Relaxed structures from a DFT study of these cases:
- a Ge dangling bond (backed by two Ge and one O) with P in place of the Ge near the interface of HfO2 on Ge(001)
- a Ge dangling bond (backed by two Ge and one O) near the interface of HfO2 on Ge(001)

They can include metastable forms and reference structures, such as a clean host or a free molecule. Learned potentials proposed many of the starting structures, and made any amorphous part.

A periodic cell (Ge87H3Hf37O86P), relaxed in r2SCAN:
214
Lattice="11.3521 0 0 0 11.3521 0 -0.0988 -0.4446 27.7928" pbc="T T T"
P 11.141 8.698 0.304
Ge 0.317 2.403 0.478
Ge 8.181 5.528 0.532
Ge 5.851 7.915 0.494
Ge 5.098 3.188 0.621
Ge 3.275 4.943 0.603
Ge 2.585 11.337 0.627
Ge 8.844 11.17 0.755
Ge 9.882 7.097 1.663
Ge 7.065 9.736 1.726
Ge 4.166 1.338 1.917
Ge 1.441 4.062 1.926
Ge 4.17 6.85 1.903
Ge 1.19 9.781 1.929
Ge 6.923 4.073 2.012
Ge 10.086 1.367 2.098
Ge 11.294 5.604 3.135
Ge 2.746 8.371 3.23
Ge 5.653 11.212 3.182
Ge 8.472 2.727 3.348
Ge 8.481 8.393 3.255
Ge 2.766 2.653 3.436
Ge 5.621 5.574 3.433
Ge 0.008 11.217 3.516
Ge 4.216 9.817 4.647
Ge 7.061 1.241 4.691
Ge 9.907 4.22 4.686
Ge 1.355 6.949 4.664
Ge 4.198 4.117 4.784
Ge 7.072 7.022 4.753
Ge 9.853 9.787 4.769
Ge 1.417 1.29 4.898
Ge 5.667 2.696 6.125
Ge 2.78 5.572 6.126
Ge 5.636 8.442 6.134
Ge 11.32 8.37 6.121
Ge 11.309 2.784 6.166
Ge 8.503 5.615 6.154
Ge 2.875 11.212 6.203
Ge 8.464 11.236 6.156
Ge 7.075 4.154 7.531
Ge 4.199 7.004 7.53
Ge 1.393 9.787 7.545
Ge 4.29 1.314 7.605
Ge 9.881 1.336 7.554
Ge 1.398 4.192 7.588
Ge 9.924 7.009 7.603
Ge 7.068 9.846 7.582
Ge -0.023 -0.107 8.93
Ge 5.636 5.587 8.929
Ge 5.708 -0.089 9.025
Ge 2.851 2.773 8.975
Ge 8.504 2.786 8.975
Ge 0 5.608 9.015
Ge 2.796 8.395 8.983
Ge 8.523 8.471 9.006
Ge 1.403 1.32 10.307
Ge 7.06 7.023 10.323
Ge 4.24 9.82 10.348
Ge 7.133 1.365 10.416
Ge 4.241 4.22 10.431
Ge 9.955 4.175 10.405
Ge 1.376 7.041 10.471
Ge 9.958 9.89 10.474
Ge 2.831 -0.078 11.695
Ge 8.535 5.687 11.725
Ge 0.034 2.701 11.774
Ge 5.695 2.774 11.8
Ge 5.634 8.399 11.763
Ge 8.61 0.045 11.888
Ge 2.758 5.596 11.877
Ge 0.027 8.495 11.963
Ge 4.169 1.371 13.111
Ge 7.282 4.119 13.112
Ge 7.058 9.944 13.068
Ge 1.33 4.145 13.259
Ge 4.194 7.015 13.261
Ge 9.915 7.023 13.32
Ge 1.536 9.976 13.309
Ge 10.095 1.385 13.418
Ge 5.912 5.678 14.292
Ge 5.522 -0.119 14.432
Ge 10.834 5.116 14.5
Ge 8.227 8.402 14.517
Ge 2.701 2.613 14.615
Ge 9.126 3.329 14.569
O 6.803 7.26 14.699
Ge 3.21 8.801 14.656
Ge 0.421 0.199 14.876
O 4.393 10.083 15.266
H 6.306 0.574 15.557
O 1.637 1.425 15.569
O 3.848 3.229 15.731
H 11.289 5.381 15.922
O 5.889 5.267 16.021
O 2.579 8.543 16.249
O 8.072 8.87 16.239
O 8.685 3.074 16.264
O 3.042 5.797 16.268
O 11.049 10.816 16.262
O 8.501 5.995 16.662
Hf 6.633 7.167 16.845
O -0.016 7.953 17.037
O 5.022 8.154 17.173
O 4.342 0.664 17.449
Hf 7.511 4.224 17.448
Hf 4.058 4.5 17.358
Hf 1.862 6.948 17.417
O 8.087 0.593 17.538
O 5.795 3.098 17.518
Hf 4.104 9.881 17.61
O 2.138 10.666 17.597
O 2.337 3.325 17.909
O 0.299 5.665 17.878
Hf 2.411 1.276 17.972
Hf 0.314 9.761 17.967
Hf 6.236 1.215 18.088
Hf 8.149 9.909 18.114
Hf 9.869 6.755 18.175
O 6.165 10.376 18.167
O 5.846 5.703 18.346
O 7.663 7.788 18.516
Hf 9.729 1.59 18.607
O 0.487 1.302 18.667
O 9.935 10.889 18.675
O 2.861 5.651 18.811
O 10.469 3.537 18.92
O 8.315 5.308 18.944
O 1.933 8.367 18.879
O 8.018 2.768 18.975
O 9.979 8.617 19.037
Hf 0.996 4.229 19.153
O 4.066 9.922 19.628
O 2.843 1.088 19.934
Hf 6.797 6.511 19.922
O 5.802 0.97 19.995
O 4.237 3.702 19.991
O 0.617 10.291 20.021
O 10.249 6.129 20.089
O 7.899 10.23 20.16
Hf 9.129 4.148 20.438
O 6.007 8.223 20.55
O 10.032 1.474 20.66
Hf 2.457 9.14 20.723
Hf 9.839 9.927 20.705
O 1.202 2.914 20.753
Hf 3.409 5.42 20.807
Hf 5.861 10.288 20.762
Hf 0.882 0.907 20.89
O 1.306 5.41 20.886
Hf 4.432 2.061 21.045
O 7.877 5.539 21.314
O 3.347 7.38 21.271
O 5.372 5.798 21.439
O 9.41 8.332 21.849
O 10.48 4.358 21.931
Hf 10.894 6.612 21.932
O 8.094 3.124 21.989
O 0.789 8.291 21.952
O 4.148 9.581 22.068
O 1.924 10.833 22.076
O 10.724 10.95 22.264
O 5.329 0.362 22.384
Hf 5.103 7.78 22.399
O 3.119 1.775 22.537
Hf 0.992 3.932 22.532
O 8.067 0.342 22.584
O 3.029 4.452 22.57
Hf 9.425 1.7 22.709
O 5.313 3.147 22.674
Hf 6.768 4.541 22.701
O 6.685 9.291 22.747
O 0.289 1.921 23.05
Hf 3.55 -0.133 23.391
O 9.502 6.385 23.436
O 6.706 6.751 23.35
Hf 0.585 9.717 23.395
O 0.76 5.82 23.472
Hf 8.325 8.145 23.656
Hf 6.696 -0.207 23.952
Hf 3.719 3.257 24.044
O 2.437 9.643 24.213
O 4.532 7.468 24.316
O 9.484 3.331 24.432
O 10.323 8.904 24.392
O 1.632 3.62 24.579
O 7.25 4.648 24.631
O 9.648 0.88 24.685
O 4.885 10.458 24.752
O 2.848 1.348 24.924
O 8.019 9.859 24.909
Hf 0.858 1.651 25.033
O 4.688 4.73 24.977
O 0.398 -0.346 25.092
O 7.008 1.485 25.078
Hf 9.225 5.334 25.095
Hf 5.991 6.281 25.276
Hf 1.355 5.695 25.435
O 8.045 7.01 25.483
Hf 3.586 8.787 25.619
Hf 9.819 10.448 25.602
O 2.15 7.433 25.847
Hf 8.63 2.221 25.864
O 10.903 5.663 26.123
O 10.954 2.278 26.634
O 5.209 7.794 26.656
O 8.574 4.075 26.945
O 2.437 4.719 26.858
O 8.725 0.327 27.049
H 5.481 2.337 27.013
O 3.289 9.919 27.249
O 1.425 0.783 27.625
O 6.676 6.02 27.617
O 9.988 9.508 27.671

A periodic cell (Ge87H3Hf37O86P), relaxed in r2SCAN:
214
Lattice="11.3521 0 0 0 11.3521 0 -0.0988 -0.4446 27.7928" pbc="T T T"
P 11.29 8.08 0.11
Ge 8.568 0.353 0.522
Ge 0.48 2.478 0.521
Ge 8.324 5.597 0.458
Ge 5.963 7.989 0.471
Ge 2.642 11.278 0.586
Ge 5.225 3.131 0.731
Ge 3.538 4.957 0.796
Ge 7.143 9.903 1.646
Ge 1.252 9.558 1.724
Ge 9.95 7.032 1.765
Ge 4.207 1.273 1.944
Ge 10.127 1.398 2.004
Ge 1.584 4.099 1.973
Ge 7.111 4.076 1.953
Ge 4.376 6.896 1.993
Ge 0.008 5.546 3.202
Ge 2.847 8.376 3.224
Ge 8.539 8.485 3.188
Ge 5.699 11.172 3.216
Ge 0.045 11.105 3.295
Ge 8.611 2.749 3.359
Ge 5.811 5.551 3.437
Ge 2.86 2.642 3.459
Ge 7.137 1.248 4.66
Ge 1.443 6.941 4.655
Ge 7.195 7.05 4.737
Ge 4.275 9.793 4.682
Ge 9.936 9.793 4.733
Ge 1.43 1.2 4.782
Ge 4.323 4.11 4.776
Ge 9.994 4.19 4.757
Ge 5.748 2.672 6.13
Ge 2.859 5.545 6.112
Ge 0.029 8.354 6.1
Ge 5.703 8.403 6.135
Ge 8.525 11.222 6.132
Ge 0.023 2.691 6.153
Ge 8.583 5.621 6.168
Ge 2.891 11.188 6.174
Ge 7.138 4.141 7.53
Ge 4.255 6.974 7.541
Ge 1.433 9.765 7.545
Ge 4.322 1.284 7.574
Ge 9.928 1.293 7.569
Ge 1.472 4.128 7.553
Ge 9.994 6.995 7.609
Ge 7.124 9.816 7.569
Ge 5.675 5.54 8.937
Ge 5.721 -0.134 9
Ge 2.896 2.72 8.979
Ge 8.545 2.753 8.981
Ge 0.055 5.545 8.983
Ge 2.829 8.365 8.987
Ge 8.562 8.432 9.007
Ge 0.009 11.195 8.95
Ge 1.436 1.275 10.325
Ge 7.094 6.974 10.327
Ge 7.131 1.324 10.393
Ge 10.008 4.133 10.405
Ge 4.274 4.17 10.437
Ge 4.251 9.801 10.372
Ge 1.399 6.984 10.454
Ge 9.974 9.842 10.482
Ge 8.574 5.627 11.726
Ge 2.827 -0.114 11.763
Ge 0.056 2.64 11.8
Ge 5.713 2.723 11.817
Ge 5.643 8.345 11.752
Ge 8.588 -0.004 11.861
Ge 2.773 5.538 11.867
Ge 0.024 8.414 11.952
Ge 7.335 4.045 13.117
Ge 7.06 9.882 13.053
Ge 4.184 1.352 13.184
Ge 4.208 6.945 13.244
Ge 1.345 4.107 13.283
Ge 9.919 6.96 13.341
Ge 1.495 9.874 13.329
Ge 10.053 1.313 13.399
Ge 5.945 5.605 14.256
Ge 5.511 -0.213 14.429
Ge 10.847 5.061 14.533
Ge 8.207 8.336 14.516
Ge 9.159 3.254 14.626
Ge 2.616 2.525 14.697
O 6.767 7.212 14.659
Ge 3.172 8.693 14.662
Ge 0.26 0.043 14.867
O 4.331 10.016 15.223
O 1.456 1.314 15.503
H 6.31 0.428 15.578
O 5.907 5.163 15.971
H -0.051 5.307 15.961
O 3.373 2.859 16.231
O 7.983 8.784 16.227
O 2.545 8.466 16.27
O 10.854 10.799 16.311
O 8.756 2.983 16.36
O 2.997 5.671 16.509
O 8.436 5.917 16.616
Hf 6.512 7.105 16.807
O -0.048 7.918 16.984
O 4.947 8.128 17.117
O 4.256 0.58 17.332
O 8.006 0.492 17.399
Hf 7.427 4.175 17.398
O 5.691 3.047 17.517
Hf 1.742 6.921 17.483
Hf 3.976 9.858 17.538
O 2.022 10.674 17.561
Hf 2.326 1.358 17.693
Hf 3.858 4.371 17.689
Hf 6.154 1.117 17.947
O 0.179 5.634 17.884
Hf 0.176 9.747 18.033
Hf 9.753 6.744 18.063
Hf 8.103 9.831 18.098
O 2.035 3.367 18.224
O 6.047 10.302 18.168
O 5.702 5.649 18.328
Hf 9.658 1.586 18.387
O 7.55 7.675 18.479
O 0.415 1.229 18.553
O 9.785 8.645 18.759
O 9.782 10.942 18.768
O 7.938 2.647 18.936
O 8.213 5.189 18.928
O 1.718 8.351 18.944
O 10.377 3.483 18.989
O 2.579 5.697 19.06
Hf 0.755 4.372 19.416
O 3.903 9.891 19.556
O 2.787 1.17 19.742
O 5.679 0.976 19.843
O 4.131 3.812 19.881
Hf 6.692 6.423 19.875
O 10.173 6.162 20.029
O 7.709 10.229 20.076
O 0.457 10.284 20.078
Hf 8.927 3.922 20.455
O 5.91 8.167 20.452
Hf 0.915 0.954 20.634
O 9.985 1.403 20.553
Hf 5.721 10.257 20.571
Hf 2.367 9.153 20.746
Hf 4.348 2.092 20.857
O 1.177 2.97 20.949
Hf 9.54 10.544 20.878
Hf 3.287 5.451 20.972
O 7.755 5.392 21.275
O 1.039 5.571 21.305
O 3.272 7.396 21.344
O 5.271 5.812 21.461
Hf 10.783 6.991 21.689
O 9.467 8.656 21.752
O 10.335 3.865 21.95
O 4.128 9.58 22.018
O 1.977 10.906 21.972
O 7.947 2.982 22.054
O 0.856 8.389 22.114
O 5.405 0.352 22.206
O 8.327 0.183 22.314
O 10.859 -0.009 22.368
O 5.233 3.206 22.364
Hf 5.133 7.804 22.351
O 3.199 1.777 22.487
O 6.704 9.298 22.603
O 2.882 4.452 22.662
Hf 6.653 4.519 22.727
Hf 9.609 1.866 22.793
Hf 0.857 3.981 22.836
O 9.547 6.461 23.145
Hf 3.643 -0.095 23.29
O 6.796 6.756 23.279
Hf 0.616 9.97 23.407
O 0.311 2.136 23.525
Hf 8.341 8.226 23.523
Hf 6.816 -0.114 23.71
Hf 3.88 3.179 23.973
O 4.705 7.543 24.298
O 10.326 9.052 24.282
O 2.429 9.878 24.301
O 9.454 3.284 24.415
O 5.018 4.776 24.549
O 0.118 5.336 24.465
O 6.448 1.761 24.625
O 7.43 4.583 24.631
O 5.014 10.429 24.595
O 8.938 0.924 24.663
O 2.002 3.672 24.806
O 7.896 9.82 24.804
O 3.155 1.35 24.912
Hf 9.412 5.302 24.855
O 0.231 -0.081 25.078
Hf 6.16 6.355 25.237
Hf 1.203 1.719 25.319
O 8.236 6.981 25.313
Hf 9.682 10.56 25.448
O 2.361 7.407 25.548
Hf 3.771 8.917 25.512
Hf 7.985 2.507 25.61
Hf 1.67 5.668 25.83
O 5.292 7.818 26.622
O 0.038 2.656 26.708
O 8.841 4.369 26.783
O 3.12 4.876 26.916
H 5.439 2.436 27.035
O 7.98 1.234 27.224
O 3.423 9.93 27.193
O 9.571 10.245 27.364
O 0.575 6.279 27.459
O 1.561 0.813 27.565
O 6.818 6.114 27.553

A periodic cell (Ge87H3Hf37O86P), relaxed in r2SCAN:
214
Lattice="11.3521 0 0 0 11.3521 0 -0.0988 -0.4446 27.7928" pbc="T T T"
P 11.348 8.375 0.448
Ge 0.393 2.422 0.493
Ge 5.844 8.005 0.539
Ge 8.523 0.323 0.558
Ge 8.189 5.59 0.568
Ge 5.084 3.232 0.679
Ge 3.284 5.014 0.659
Ge 2.593 11.284 0.661
Ge 9.948 7.078 1.729
Ge 7.086 9.897 1.664
Ge 4.159 1.336 1.941
Ge 1.166 9.699 1.921
Ge 10.031 1.439 2.034
Ge 1.468 4.073 1.968
Ge 6.942 4.108 2.036
Ge 4.19 6.905 1.957
Ge 11.299 5.549 3.229
Ge 8.481 8.487 3.21
Ge 5.648 11.215 3.215
Ge 2.766 8.383 3.307
Ge 8.498 2.779 3.385
Ge 11.291 11.232 3.434
Ge 2.786 2.668 3.467
Ge 5.636 5.602 3.459
Ge 7.065 1.266 4.686
Ge 1.358 6.947 4.691
Ge 7.097 7.074 4.731
Ge 4.223 9.838 4.692
Ge 4.215 4.135 4.802
Ge 9.9 4.22 4.769
Ge 9.851 9.811 4.761
Ge 1.38 1.273 4.851
Ge 5.678 2.704 6.147
Ge 11.312 8.377 6.131
Ge 8.449 -0.098 6.17
Ge 11.308 2.757 6.197
Ge 2.787 5.562 6.165
Ge 8.493 5.651 6.182
Ge 5.648 8.449 6.159
Ge 2.848 11.226 6.206
Ge 7.073 4.165 7.542
Ge 4.21 6.999 7.541
Ge 1.386 9.789 7.549
Ge 4.277 1.32 7.6
Ge 9.876 1.323 7.574
Ge 1.393 4.177 7.604
Ge 9.922 7.022 7.623
Ge 7.07 9.847 7.599
Ge -0.031 -0.124 8.955
Ge 5.689 -0.087 9.038
Ge 2.849 2.759 9.001
Ge 8.499 2.785 8.996
Ge -0.016 5.594 9.039
Ge 5.634 5.574 8.96
Ge 2.789 8.385 8.991
Ge 8.522 8.47 9.037
Ge 1.39 1.308 10.319
Ge 7.07 7.003 10.336
Ge 4.23 9.802 10.349
Ge 7.126 1.356 10.421
Ge 4.237 4.199 10.445
Ge 9.946 4.155 10.435
Ge 1.373 7.024 10.477
Ge 9.961 9.874 10.497
Ge 2.8 -0.111 11.711
Ge 0.034 2.677 11.82
Ge 5.683 2.75 11.826
Ge 8.518 5.654 11.771
Ge 5.636 8.38 11.762
Ge 8.609 0.031 11.9
Ge 2.749 5.571 11.889
Ge 0.017 8.463 11.992
Ge 4.15 1.328 13.1
Ge 7.059 9.923 13.054
Ge 7.255 4.088 13.153
Ge 4.202 6.985 13.234
Ge 1.329 4.135 13.292
Ge 9.908 6.992 13.348
Ge 1.498 9.961 13.338
Ge 10.075 1.357 13.451
Ge 5.882 5.652 14.341
Ge 5.536 -0.137 14.419
Ge 10.828 5.089 14.547
Ge 8.201 8.371 14.519
Ge 2.699 2.572 14.619
Ge 9.111 3.305 14.608
Ge 3.22 8.769 14.609
O 6.798 7.213 14.711
Ge 0.378 0.159 14.961
O 4.448 10.012 15.228
H 6.32 0.6 15.513
O 1.608 1.403 15.569
O 3.928 3.098 15.689
H 11.285 5.315 15.978
O 5.883 5.26 16.063
O 3.094 5.617 16.167
O 2.68 8.427 16.204
O 8.034 8.821 16.221
O 8.705 3.044 16.296
O 11.036 10.773 16.37
O 8.525 5.945 16.693
Hf 6.686 7.142 16.889
O 0.193 7.773 16.901
Hf 4.143 4.368 17.329
O 5.005 7.994 17.28
O 4.368 0.684 17.425
Hf 1.992 6.784 17.351
O 2.234 10.619 17.394
O 8.252 0.54 17.542
O 5.89 3.035 17.453
Hf 7.592 4.213 17.546
Hf 4.195 9.802 17.524
O 2.372 3.231 17.832
O 6.199 10.365 17.759
Hf 2.462 1.192 17.91
O 0.379 5.579 17.925
Hf 0.529 9.551 17.903
Hf 6.291 1.134 18.015
Hf 9.971 6.791 18.11
Hf 8.254 9.899 18.118
O 6.034 5.603 18.404
O 9.966 8.839 18.388
O 0.47 1.257 18.64
O 7.719 7.756 18.553
Hf 9.734 1.555 18.674
O 3.02 5.573 18.719
O 2.034 8.245 18.806
O 10.481 3.517 18.932
O 8.004 2.709 19.019
O 8.525 5.264 19.037
Hf 1.034 4.077 19.124
O 9.751 -0.304 19.414
O 4.074 9.865 19.566
O 4.29 3.626 19.841
O 0.908 10.235 19.832
O 5.767 0.865 19.903
O 2.854 1.045 19.879
Hf 6.933 6.482 19.965
O 10.379 6.701 20.045
O 7.552 10.09 20.032
Hf 9.144 3.956 20.525
O 5.963 8.122 20.58
Hf 0.828 0.785 20.725
Hf 3.487 5.358 20.715
Hf 2.437 9.071 20.692
O 9.996 1.853 20.813
O 1.208 2.802 20.789
O 1.404 5.31 20.759
Hf 5.683 10.208 20.785
Hf 4.438 2.019 20.942
Hf 9.169 10.304 21.212
O 3.353 7.286 21.264
O 7.946 5.449 21.377
O 5.43 5.735 21.439
O 10.547 4.539 21.82
Hf 10.864 6.724 21.941
O 9.327 8.455 21.949
O 0.841 8.346 22.031
O 1.934 10.856 22.047
O 4.07 9.498 22.095
O 10.789 -0.192 22.196
O 8.109 3.08 22.161
O 5.351 0.294 22.333
O 8.177 0.191 22.42
Hf 5.077 7.684 22.398
O 3.2 1.741 22.52
O 5.368 3.133 22.501
Hf 1.073 3.982 22.488
O 3.11 4.367 22.46
Hf 6.752 4.538 22.743
O 6.669 9.256 22.737
Hf 9.521 1.812 22.89
O 0.207 2.171 23.273
Hf 3.549 -0.121 23.374
O 0.832 5.845 23.421
O 6.696 6.673 23.411
Hf 0.584 9.845 23.373
O 9.516 6.42 23.487
Hf 8.268 8.103 23.743
Hf 6.681 -0.195 23.935
Hf 3.861 3.179 23.975
O 4.553 7.487 24.352
O 10.299 9.026 24.359
O 2.342 9.837 24.356
O 9.43 3.294 24.509
O 1.846 3.697 24.553
O 8.859 0.891 24.732
O 7.255 4.494 24.74
O 4.916 10.415 24.702
O 6.347 1.683 24.76
O 0.151 -0.02 24.913
O 2.997 1.373 24.935
O 4.762 4.739 24.855
O 7.871 9.786 24.953
Hf 1.037 1.809 25.133
Hf 9.294 5.299 25.144
Hf 5.98 6.279 25.348
Hf 1.45 5.726 25.39
O 8.032 6.932 25.525
Hf 9.684 10.557 25.489
Hf 3.606 8.838 25.616
Hf 7.898 2.493 25.687
O 2.152 7.504 25.776
O 10.992 5.658 26.074
O 11.253 2.488 26.661
O 5.17 7.784 26.687
O 8.543 4.2 26.945
O 2.543 4.859 26.884
H 5.406 2.443 27.032
O 7.876 1.181 27.286
O 3.372 9.904 27.301
O 9.612 10.291 27.416
O 1.458 0.734 27.646
O 6.661 6.086 27.697

A periodic cell (Ge87H3Hf37O86P), relaxed in HSE06:
214
Lattice="11.3521 0 0 0 11.3521 0 -0.0988 -0.4446 27.7928" pbc="T T T"
P 11.134 8.683 0.328
Ge 0.318 2.384 0.489
Ge 8.178 5.527 0.535
Ge 5.847 7.912 0.498
Ge 5.085 3.187 0.632
Ge 3.265 4.944 0.614
Ge 2.585 11.32 0.635
Ge 8.853 11.143 0.758
Ge 9.873 7.089 1.676
Ge 7.062 9.728 1.734
Ge 4.16 1.329 1.923
Ge 1.435 4.05 1.933
Ge 4.172 6.843 1.913
Ge 1.185 9.771 1.939
Ge 6.92 4.07 2.014
Ge 10.084 1.351 2.105
Ge 11.289 5.595 3.137
Ge 2.744 8.361 3.234
Ge 5.652 11.206 3.184
Ge 8.469 2.72 3.346
Ge 8.474 8.384 3.264
Ge 2.763 2.645 3.44
Ge 5.621 5.567 3.439
Ge 0.009 11.208 3.526
Ge 4.214 9.811 4.646
Ge 7.059 1.235 4.69
Ge 9.903 4.213 4.685
Ge 1.352 6.94 4.664
Ge 4.196 4.109 4.785
Ge 7.069 7.015 4.761
Ge 9.849 9.778 4.772
Ge 1.415 1.283 4.905
Ge 5.665 2.689 6.124
Ge 2.776 5.565 6.124
Ge 5.632 8.438 6.135
Ge 11.318 8.361 6.12
Ge 11.305 2.78 6.165
Ge 8.502 5.607 6.157
Ge 2.876 11.206 6.204
Ge 8.462 11.232 6.154
Ge 7.071 4.147 7.528
Ge 4.194 6.999 7.526
Ge 1.39 9.781 7.541
Ge 4.289 1.309 7.606
Ge 9.877 1.332 7.551
Ge 1.394 4.187 7.586
Ge 9.922 7.003 7.604
Ge 7.064 9.843 7.579
Ge -0.026 -0.112 8.922
Ge 5.632 5.582 8.922
Ge 5.707 -0.093 9.024
Ge 2.847 2.769 8.971
Ge 8.501 2.781 8.973
Ge 0 5.604 9.014
Ge 2.793 8.39 8.98
Ge 8.521 8.47 9
Ge 1.398 1.316 10.299
Ge 7.055 7.023 10.311
Ge 4.237 9.816 10.344
Ge 7.132 1.36 10.413
Ge 4.236 4.219 10.424
Ge 9.951 4.172 10.399
Ge 1.375 7.039 10.469
Ge 9.955 9.888 10.468
Ge 2.827 -0.081 11.686
Ge 8.534 5.692 11.709
Ge 0.029 2.696 11.766
Ge 5.688 2.773 11.787
Ge 5.633 8.396 11.756
Ge 8.61 0.043 11.883
Ge 2.758 5.596 11.874
Ge 0.026 8.496 11.955
Ge 4.165 1.371 13.1
Ge 7.273 4.128 13.085
Ge 7.056 9.942 13.059
Ge 1.327 4.141 13.247
Ge 4.193 7.02 13.259
Ge 9.909 7.027 13.305
Ge 1.531 9.975 13.301
Ge 10.089 1.385 13.412
Ge 5.919 5.688 14.286
Ge 5.514 -0.125 14.419
Ge 9.104 3.334 14.54
Ge 10.823 5.111 14.479
Ge 8.228 8.403 14.511
Ge 2.69 2.607 14.603
O 6.813 7.259 14.692
Ge 3.205 8.804 14.656
Ge 0.418 0.197 14.865
O 4.384 10.086 15.249
H 6.303 0.57 15.54
O 1.625 1.424 15.537
O 3.824 3.234 15.721
H 11.275 5.378 15.902
O 5.891 5.274 16.008
O 8.634 3.098 16.22
O 2.58 8.538 16.243
O 8.086 8.871 16.227
O 3.041 5.799 16.268
O 11.071 10.802 16.251
O 8.502 6.006 16.666
Hf 6.641 7.173 16.838
O -0.002 7.947 17.044
O 5.035 8.17 17.158
Hf 4.05 4.493 17.34
Hf 7.504 4.235 17.449
Hf 1.868 6.948 17.418
O 4.345 0.674 17.462
O 5.792 3.105 17.521
O 8.098 0.606 17.557
Hf 4.124 9.889 17.612
O 2.151 10.67 17.602
O 2.339 3.316 17.914
O 0.306 5.661 17.873
Hf 2.419 1.271 17.998
Hf 0.328 9.758 17.963
Hf 6.242 1.223 18.098
Hf 8.154 9.916 18.108
O 6.177 10.396 18.137
Hf 9.879 6.75 18.17
O 5.864 5.712 18.333
O 7.659 7.802 18.51
Hf 9.732 1.59 18.635
O 0.49 1.296 18.688
O 9.944 10.887 18.675
O 2.863 5.638 18.81
O 10.473 3.537 18.917
O 8.323 5.321 18.942
O 1.943 8.369 18.877
O 8.024 2.784 18.969
O 9.98 8.617 19.021
Hf 1 4.23 19.154
O 4.087 9.916 19.628
Hf 6.804 6.524 19.915
O 5.804 0.967 20.002
O 2.844 1.085 19.951
O 4.237 3.699 20.012
O 0.623 10.283 20.019
O 10.261 6.128 20.088
O 7.91 10.232 20.154
Hf 9.139 4.166 20.435
O 6.019 8.23 20.564
O 10.028 1.494 20.671
Hf 2.468 9.143 20.718
Hf 9.852 9.907 20.692
O 1.197 2.912 20.757
Hf 3.415 5.419 20.808
Hf 5.875 10.293 20.784
Hf 0.873 0.906 20.889
O 1.316 5.402 20.887
Hf 4.439 2.061 21.061
O 7.877 5.549 21.305
O 3.354 7.382 21.272
O 5.378 5.808 21.43
O 10.487 4.374 21.934
Hf 10.897 6.612 21.939
O 9.418 8.328 21.85
O 8.104 3.146 21.986
O 0.793 8.298 21.952
O 4.15 9.587 22.067
O 1.925 10.837 22.077
O 10.725 10.954 22.243
O 5.33 0.363 22.394
Hf 5.104 7.786 22.398
Hf 0.998 3.937 22.53
O 8.051 0.373 22.604
O 3.13 1.78 22.551
O 3.032 4.453 22.572
Hf 9.418 1.716 22.719
O 5.319 3.156 22.677
Hf 6.769 4.556 22.692
O 6.686 9.305 22.75
O 0.282 1.935 23.06
O 6.703 6.76 23.345
Hf 3.55 -0.132 23.395
O 9.505 6.393 23.443
Hf 0.588 9.728 23.387
O 0.763 5.82 23.471
Hf 8.331 8.147 23.657
Hf 6.698 -0.203 23.969
Hf 3.724 3.265 24.046
O 2.434 9.654 24.218
O 4.544 7.483 24.321
O 9.465 3.325 24.444
O 10.324 8.919 24.384
O 1.638 3.627 24.581
O 7.245 4.665 24.62
O 9.639 0.881 24.693
O 4.88 10.465 24.757
O 2.846 1.36 24.927
O 8.023 9.858 24.909
Hf 0.863 1.659 25.033
O 4.688 4.737 24.977
O 0.393 -0.335 25.082
O 7.005 1.476 25.118
Hf 9.216 5.332 25.095
Hf 5.991 6.289 25.272
Hf 1.352 5.702 25.44
O 8.039 7.014 25.475
Hf 3.585 8.79 25.621
Hf 9.821 10.449 25.602
O 2.148 7.44 25.832
Hf 8.632 2.21 25.881
O 10.897 5.665 26.111
O 10.964 2.265 26.649
O 5.202 7.787 26.666
O 8.571 4.081 26.948
O 2.427 4.748 26.878
H 5.466 2.333 27.025
O 8.736 0.307 27.061
O 3.29 9.906 27.262
O 6.688 6.035 27.632
O 1.422 0.763 27.654
O 9.988 9.488 27.683
